Relaxed structures from a DFT study of a free-standing (201) film of 3 cation layers cut from antipolar orthorhombic (Pbca) HfO2; indexed on a 10.0 × 5.2 × 5.0 Å cell, bare

They can include metastable forms, forms that only their symmetry keeps from distorting, and reference structures, such as a clean host or a free molecule. Many lattices were held, and may come from another functional. Learned potentials proposed many of the starting structures, and made any amorphous part.

A film (12 Hf and 24 O atoms), relaxed in r2SCAN+rVV10:
36
Lattice="5.2154 0 0 0 14.1844 0 0 0 20.1" pbc="T T F"
O 2.466 13.425 7.005
O 3.097 2.503 7.456
O 1.21 8.292 7.614
O 3.801 10.174 7.677
Hf 2.624 11.712 7.94
Hf 2.329 0.862 8.157
O 1.055 5.473 8.345
O 3.532 5.49 8.442
O 0.878 2.174 8.646
Hf 2.287 3.871 8.658
O 0.854 11.319 8.706
Hf 2.338 7.171 8.791
Hf 0.012 9.312 8.779
O 4.265 7.644 9.425
O 3.408 12.527 9.538
O 3.538 0.928 9.793
O 1.034 14.007 9.811
Hf 4.96 5.493 9.916
O 1.85 9.092 9.955
O 3.726 3.671 10.184
Hf 0.043 12.245 10.432
Hf 0.039 1.884 10.538
O 1.106 3.793 10.534
O 1.608 6.521 10.599
O 4.531 10.302 10.763
Hf 2.643 13.88 11.199
Hf 2.671 10.019 11.414
O 1.774 11.898 11.579
O 4.319 6.101 11.733
O 1.678 1.44 11.808
Hf 2.649 3.268 11.948
O 4.397 13.337 11.866
O 4.288 2.267 12.259
Hf 2.577 6.598 12.306
O 2.599 8.581 12.725
O 2.217 4.82 13.095

A film (12 Hf and 24 O atoms), relaxed in r2SCAN+rVV10:
36
Lattice="5.2154 0 0 0 14.1844 0 0 0 19" pbc="T T F"
O 2.632 5.325 7.02
O 2.632 12.418 7.02
O 3.998 2.231 7.325
O 3.998 9.323 7.325
O 1.479 1.778 7.661
O 1.479 8.871 7.661
Hf 2.834 0.118 7.842
Hf 2.834 7.21 7.842
Hf 2.651 3.558 7.903
Hf 2.651 10.65 7.903
O 4.753 6.888 8.373
O 4.752 13.981 8.373
Hf 5.158 1.959 9.011
Hf 5.158 9.051 9.011
O 2.029 6.292 9.391
O 2.029 13.384 9.391
O 1.264 3.709 9.529
O 3.984 3.985 9.471
O 1.264 10.801 9.529
O 3.984 11.077 9.471
O 3.218 1.402 9.609
O 3.218 8.494 9.609
Hf 0.09 5.735 9.989
Hf 0.089 12.827 9.989
O 0.495 0.806 10.628
O 0.495 7.898 10.628
Hf 2.597 4.136 11.097
Hf 2.597 11.228 11.097
Hf 2.414 0.484 11.158
Hf 2.414 7.576 11.157
O 3.768 5.916 11.339
O 3.768 13.008 11.339
O 1.249 5.462 11.675
O 1.249 12.555 11.675
O 2.616 2.369 11.98
O 2.616 9.461 11.98

A film (12 Hf and 24 O atoms), relaxed in r2SCAN+rVV10:
36
Lattice="5.2154 0 0 0 14.1844 0 0 0 19.4" pbc="T T F"
O 3.187 2.208 6.982
O 2.56 12.967 7.086
O 0.897 5.014 7.616
O 0.915 8.271 7.636
O 3.564 9.504 7.777
Hf 2.473 0.642 7.883
Hf 2.347 3.741 8.036
O 3.43 5.729 8.007
Hf 2.47 11.27 8.055
O 1.069 2.033 8.28
Hf 2.612 7.553 8.324
O 0.516 11.299 8.508
Hf 5.197 9.281 9.039
Hf 5.087 5.46 9.256
O 3.918 3.544 9.436
O 3.695 0.678 9.494
O 1.101 13.995 9.648
O 1.966 9.571 9.748
O 3.252 12.069 9.653
O 4.117 7.645 9.753
O 1.522 6.778 9.906
O 1.3 3.912 9.963
Hf 0.13 1.996 10.144
Hf 0.021 12.359 10.362
O 4.702 10.341 10.892
O 4.149 5.422 11.12
Hf 2.606 14.087 11.077
Hf 2.747 10.37 11.345
O 1.788 1.726 11.393
Hf 2.871 3.714 11.364
Hf 2.745 6.814 11.517
O 1.654 12.136 11.623
O 4.321 2.44 11.784
O 4.303 13.369 11.765
O 2.657 8.673 12.314
O 2.031 5.248 12.418
